Relaxed structures from a DFT study of these cases:
- a 2-atom Pt cluster on bare ZrN(100)
- a single Pt adatom on bare ZrN(100)
- a 3-atom Pt cluster on bare ZrN(100)
- a 4-atom Pt cluster on bare ZrN(100)
- a 5-atom Pt cluster on bare ZrN(100)
- a 6-atom Pt cluster on bare ZrN(100)

They can include metastable forms and reference structures, such as a clean host or a free molecule. Learned potentials proposed many of the starting structures, and made any amorphous part.

A slab (N52Pt6Zr52), relaxed in RPBE with the first 52 atoms held:
110
Lattice="11.6696 0 0 0 11.6696 0 0 0 25.4" pbc="T T F"
N 0 0 2
Zr 2.244 0.449 2
N 4.488 0.898 2
Zr 6.732 1.346 2
N 8.977 1.795 2
Zr 11.221 2.244 2
N 1.795 2.693 2
Zr 4.04 3.142 2
N 6.284 3.591 2
Zr 8.528 4.04 2
N 10.772 4.488 2
Zr 1.346 4.937 2
N 3.591 5.386 2
Zr 5.835 5.835 2
N 8.079 6.284 2
Zr 10.323 6.732 2
N 0.898 7.181 2
Zr 3.142 7.63 2
N 5.386 8.079 2
Zr 7.63 8.528 2
N 9.874 8.977 2
Zr 0.449 9.425 2
N 2.693 9.874 2
Zr 4.937 10.323 2
N 7.181 10.772 2
Zr 9.425 11.221 2
Zr 0 0 4.289
N 2.244 0.449 4.289
Zr 4.488 0.898 4.289
N 6.732 1.346 4.289
Zr 8.977 1.795 4.289
N 11.221 2.244 4.289
Zr 1.795 2.693 4.289
N 4.04 3.142 4.289
Zr 6.284 3.591 4.289
N 8.528 4.04 4.289
Zr 10.772 4.488 4.289
N 1.346 4.937 4.289
Zr 3.591 5.386 4.289
N 5.835 5.835 4.289
Zr 8.079 6.284 4.289
N 10.323 6.732 4.289
Zr 0.898 7.181 4.289
N 3.142 7.63 4.289
Zr 5.386 8.079 4.289
N 7.63 8.528 4.289
Zr 9.874 8.977 4.289
N 0.449 9.425 4.289
Zr 2.693 9.874 4.289
N 4.937 10.323 4.289
Zr 7.181 10.772 4.289
N 9.425 11.221 4.289
Zr 2.25 0.409 6.604
Zr 6.719 1.308 6.616
Zr 11.225 2.215 6.616
Zr 4.046 3.114 6.61
Zr 8.528 4.04 6.647
Zr 1.34 4.965 6.61
Zr 5.83 5.864 6.616
Zr 10.337 6.771 6.617
Zr 3.136 7.67 6.604
Zr 7.621 8.553 6.629
Zr 0.459 9.433 6.618
N 2.693 9.874 6.645
Zr 4.927 10.315 6.618
Zr 9.435 11.195 6.629
N 4.486 0.891 6.7
N 8.973 1.776 6.663
N 1.796 2.691 6.694
N 6.277 3.584 6.657
N 10.778 4.495 6.657
N 3.59 5.388 6.694
N 8.083 6.304 6.663
N 0.9 7.188 6.7
N 5.389 8.082 6.7
N 9.874 8.98 6.706
N 7.182 10.769 6.706
N 11.667 11.667 6.7
N 0.485 9.437 8.733
N 4.902 10.311 8.733
N 2.233 0.476 8.754
Zr 8.985 1.814 8.843
Zr 6.294 3.586 8.838
Zr 10.762 4.494 8.838
Zr 8.071 6.265 8.843
N 3.153 7.603 8.755
N 6.718 1.351 8.935
Zr 1.788 2.685 8.867
Zr 3.598 5.393 8.866
N 10.338 6.728 8.936
N 7.638 8.509 8.922
N 9.417 11.239 8.923
N 11.228 2.221 8.973
N 4.035 3.132 8.964
N 8.528 4.04 9.032
N 1.35 4.947 8.964
N 5.827 5.858 8.972
Zr 9.897 8.982 9.149
Zr 7.159 10.767 9.15
Zr 4.461 0.86 9.153
Zr 0.925 7.219 9.154
Zr 5.353 8.122 9.193
Zr 0.033 11.627 9.192
Zr 2.693 9.875 9.418
Pt 1.597 8.241 11.456
Pt 4.197 8.675 11.469
Pt 10.807 9.323 11.54
Pt 6.249 10.43 11.542
Pt 1.19 11.078 11.468
Pt 3.791 11.511 11.456

A slab (N52Pt6Zr52), relaxed in PBEsol with the first 52 atoms held:
110
Lattice="11.6696 0 0 0 11.6696 0 0 0 25.4" pbc="T T F"
N 0 0 2
Zr 2.244 0.449 2
N 4.488 0.898 2
Zr 6.732 1.346 2
N 8.977 1.795 2
Zr 11.221 2.244 2
N 1.795 2.693 2
Zr 4.04 3.142 2
N 6.284 3.591 2
Zr 8.528 4.04 2
N 10.772 4.488 2
Zr 1.346 4.937 2
N 3.591 5.386 2
Zr 5.835 5.835 2
N 8.079 6.284 2
Zr 10.323 6.732 2
N 0.898 7.181 2
Zr 3.142 7.63 2
N 5.386 8.079 2
Zr 7.63 8.528 2
N 9.874 8.977 2
Zr 0.449 9.425 2
N 2.693 9.874 2
Zr 4.937 10.323 2
N 7.181 10.772 2
Zr 9.425 11.221 2
Zr 0 0 4.289
N 2.244 0.449 4.289
Zr 4.488 0.898 4.289
N 6.732 1.346 4.289
Zr 8.977 1.795 4.289
N 11.221 2.244 4.289
Zr 1.795 2.693 4.289
N 4.04 3.142 4.289
Zr 6.284 3.591 4.289
N 8.528 4.04 4.289
Zr 10.772 4.488 4.289
N 1.346 4.937 4.289
Zr 3.591 5.386 4.289
N 5.835 5.835 4.289
Zr 8.079 6.284 4.289
N 10.323 6.732 4.289
Zr 0.898 7.181 4.289
N 3.142 7.63 4.289
Zr 5.386 8.079 4.289
N 7.63 8.528 4.289
Zr 9.874 8.977 4.289
N 0.449 9.425 4.289
Zr 2.693 9.874 4.289
N 4.937 10.323 4.289
Zr 7.181 10.772 4.289
N 9.425 11.221 4.289
Zr 2.248 0.41 6.548
Zr 3.138 7.669 6.548
Zr 0.458 9.433 6.547
Zr 4.928 10.316 6.548
N 4.487 0.894 6.643
Zr 6.718 1.312 6.556
N 8.973 1.78 6.603
Zr 11.227 2.214 6.558
N 1.795 2.692 6.628
Zr 4.044 3.116 6.554
N 6.278 3.587 6.6
Zr 8.528 4.039 6.571
N 10.778 4.492 6.6
Zr 1.342 4.963 6.554
N 3.591 5.387 6.628
Zr 5.828 5.865 6.558
N 8.082 6.299 6.603
Zr 10.338 6.767 6.556
N 0.899 7.185 6.643
Zr 7.619 8.55 6.564
N 9.872 8.979 6.645
N 2.693 9.874 6.629
N 7.184 10.769 6.645
Zr 9.436 11.198 6.564
N 5.39 8.081 6.653
N 11.666 11.668 6.653
N 0.476 9.432 8.619
N 4.91 10.316 8.619
N 2.231 0.511 8.662
Zr 8.981 1.811 8.741
Zr 6.292 3.585 8.738
Zr 10.763 4.494 8.738
Zr 8.074 6.268 8.741
N 3.155 7.568 8.662
N 6.724 1.354 8.831
Zr 1.79 2.676 8.767
N 4.038 3.136 8.849
N 1.348 4.943 8.849
Zr 3.596 5.404 8.768
N 10.332 6.725 8.83
N 7.653 8.493 8.801
N 9.403 11.255 8.802
N 11.223 2.223 8.854
N 8.528 4.039 8.899
N 5.832 5.856 8.854
Zr 4.471 0.863 9.001
Zr 0.914 7.216 9
Zr 9.89 8.982 8.988
Zr 7.166 10.767 8.988
Zr 5.375 8.137 9.053
Zr 0.012 11.611 9.054
Zr 2.693 9.874 9.185
Pt 1.525 8.348 11.226
Pt 4.082 8.666 11.241
Pt 1.304 11.079 11.242
Pt 3.861 11.399 11.226
Pt 10.841 9.536 11.284
Pt 6.215 10.211 11.283

A slab (N52Pt6Zr52), relaxed in RPBE with the first 52 atoms held:
110
Lattice="11.6696 0 0 0 11.6696 0 0 0 25.4" pbc="T T F"
N 0 0 2
Zr 2.244 0.449 2
N 4.488 0.898 2
Zr 6.732 1.346 2
N 8.977 1.795 2
Zr 11.221 2.244 2
N 1.795 2.693 2
Zr 4.04 3.142 2
N 6.284 3.591 2
Zr 8.528 4.04 2
N 10.772 4.488 2
Zr 1.346 4.937 2
N 3.591 5.386 2
Zr 5.835 5.835 2
N 8.079 6.284 2
Zr 10.323 6.732 2
N 0.898 7.181 2
Zr 3.142 7.63 2
N 5.386 8.079 2
Zr 7.63 8.528 2
N 9.874 8.977 2
Zr 0.449 9.425 2
N 2.693 9.874 2
Zr 4.937 10.323 2
N 7.181 10.772 2
Zr 9.425 11.221 2
Zr 0 0 4.289
N 2.244 0.449 4.289
Zr 4.488 0.898 4.289
N 6.732 1.346 4.289
Zr 8.977 1.795 4.289
N 11.221 2.244 4.289
Zr 1.795 2.693 4.289
N 4.04 3.142 4.289
Zr 6.284 3.591 4.289
N 8.528 4.04 4.289
Zr 10.772 4.488 4.289
N 1.346 4.937 4.289
Zr 3.591 5.386 4.289
N 5.835 5.835 4.289
Zr 8.079 6.284 4.289
N 10.323 6.732 4.289
Zr 0.898 7.181 4.289
N 3.142 7.63 4.289
Zr 5.386 8.079 4.289
N 7.63 8.528 4.289
Zr 9.874 8.977 4.289
N 0.449 9.425 4.289
Zr 2.693 9.874 4.289
N 4.937 10.323 4.289
Zr 7.181 10.772 4.289
N 9.425 11.221 4.289
Zr 2.232 0.455 6.61
N 4.495 0.897 6.632
Zr 6.746 1.371 6.596
Zr 11.198 2.267 6.609
Zr 4.054 3.141 6.614
Zr 8.534 4.041 6.575
Zr 1.333 4.945 6.594
Zr 5.86 5.818 6.615
Zr 10.325 6.72 6.575
Zr 3.129 7.627 6.602
Zr 7.634 8.514 6.593
Zr 0.454 9.409 6.599
Zr 4.94 10.315 6.62
N 7.184 10.775 6.644
Zr 9.423 11.242 6.615
N 11.662 0.007 6.713
N 8.975 1.801 6.715
N 1.788 2.702 6.654
N 6.291 3.588 6.702
N 10.78 4.494 6.706
N 3.598 5.387 6.719
N 8.082 6.285 6.711
N 0.893 7.173 6.695
N 5.39 8.062 6.705
N 9.873 8.985 6.72
N 2.689 9.874 6.714
N 8.553 4.05 8.677
N 10.305 6.781 8.718
Zr 4.483 0.903 8.822
Zr 1.804 2.687 8.83
N 3.183 7.596 8.764
N 0.408 9.473 8.76
Zr 7.167 10.773 8.821
Zr 11.656 0.035 8.935
N 6.705 1.29 8.866
N 1.358 4.918 8.894
Zr 3.615 5.354 8.92
Zr 5.422 8.078 8.921
Zr 9.844 8.974 8.935
N 2.245 0.455 8.974
N 11.203 2.267 8.999
N 4.057 3.151 9.013
N 5.865 5.811 8.959
N 7.644 8.503 9.008
Zr 2.724 9.934 8.968
N 4.933 10.326 8.988
N 9.411 11.252 8.969
Zr 8.935 1.847 9.063
Zr 6.318 3.567 9.068
Zr 10.753 4.523 9.149
Zr 8.134 6.242 9.056
Zr 0.831 7.095 9.126
Pt 2.995 7.712 10.82
Pt 0.554 9.291 10.801
Pt 7.722 2.987 11.276
Pt 9.351 5.097 11.293
Pt 11.391 6.673 11.57
Pt 1.545 8.13 12.864

A slab (N52Pt6Zr52), relaxed in PBEsol with the first 52 atoms held:
110
Lattice="11.6696 0 0 0 11.6696 0 0 0 25.4" pbc="T T F"
N 0 0 2
Zr 2.244 0.449 2
N 4.488 0.898 2
Zr 6.732 1.346 2
N 8.977 1.795 2
Zr 11.221 2.244 2
N 1.795 2.693 2
Zr 4.04 3.142 2
N 6.284 3.591 2
Zr 8.528 4.04 2
N 10.772 4.488 2
Zr 1.346 4.937 2
N 3.591 5.386 2
Zr 5.835 5.835 2
N 8.079 6.284 2
Zr 10.323 6.732 2
N 0.898 7.181 2
Zr 3.142 7.63 2
N 5.386 8.079 2
Zr 7.63 8.528 2
N 9.874 8.977 2
Zr 0.449 9.425 2
N 2.693 9.874 2
Zr 4.937 10.323 2
N 7.181 10.772 2
Zr 9.425 11.221 2
Zr 0 0 4.289
N 2.244 0.449 4.289
Zr 4.488 0.898 4.289
N 6.732 1.346 4.289
Zr 8.977 1.795 4.289
N 11.221 2.244 4.289
Zr 1.795 2.693 4.289
N 4.04 3.142 4.289
Zr 6.284 3.591 4.289
N 8.528 4.04 4.289
Zr 10.772 4.488 4.289
N 1.346 4.937 4.289
Zr 3.591 5.386 4.289
N 5.835 5.835 4.289
Zr 8.079 6.284 4.289
N 10.323 6.732 4.289
Zr 0.898 7.181 4.289
N 3.142 7.63 4.289
Zr 5.386 8.079 4.289
N 7.63 8.528 4.289
Zr 9.874 8.977 4.289
N 0.449 9.425 4.289
Zr 2.693 9.874 4.289
N 4.937 10.323 4.289
Zr 7.181 10.772 4.289
N 9.425 11.221 4.289
Zr 6.748 1.368 6.542
Zr 8.53 4.042 6.516
Zr 1.338 4.934 6.538
Zr 10.316 6.727 6.516
Zr 3.136 7.633 6.536
Zr 7.641 8.517 6.537
Zr 0.448 9.414 6.544
N 11.663 0.01 6.64
Zr 2.232 0.457 6.552
N 4.495 0.899 6.58
N 8.974 1.796 6.647
Zr 11.196 2.264 6.553
N 1.788 2.699 6.591
Zr 4.053 3.142 6.553
N 6.289 3.587 6.64
N 3.599 5.388 6.646
Zr 5.859 5.822 6.554
N 8.081 6.287 6.647
N 0.894 7.171 6.637
N 5.394 8.068 6.638
N 2.693 9.88 6.643
Zr 4.942 10.316 6.556
N 7.185 10.773 6.593
Zr 9.426 11.229 6.56
N 10.776 4.495 6.661
N 9.872 8.979 6.669
N 8.543 4.037 8.583
N 10.319 6.76 8.631
N 0.419 9.512 8.646
Zr 4.485 0.905 8.727
Zr 1.799 2.696 8.73
N 3.204 7.608 8.653
Zr 7.168 10.772 8.73
Zr 11.655 0.037 8.817
N 6.694 1.274 8.768
N 1.347 4.923 8.811
Zr 3.619 5.361 8.812
N 5.859 5.814 8.849
Zr 5.41 8.079 8.811
Zr 2.736 9.938 8.848
N 2.245 0.458 8.862
Zr 8.941 1.834 8.925
N 11.196 2.267 8.875
N 4.055 3.151 8.884
Zr 6.316 3.572 8.921
Zr 8.108 6.258 8.937
Zr 0.882 7.089 8.908
N 7.645 8.511 8.87
Zr 9.854 8.942 8.892
N 4.937 10.332 8.87
N 9.413 11.236 8.851
Zr 10.73 4.523 8.974
Pt 0.541 9.268 10.615
Pt 2.921 7.682 10.661
Pt 7.729 2.897 11.061
Pt 9.134 5.066 11.073
Pt 10.892 6.905 11.118
Pt 1.217 7.703 12.472
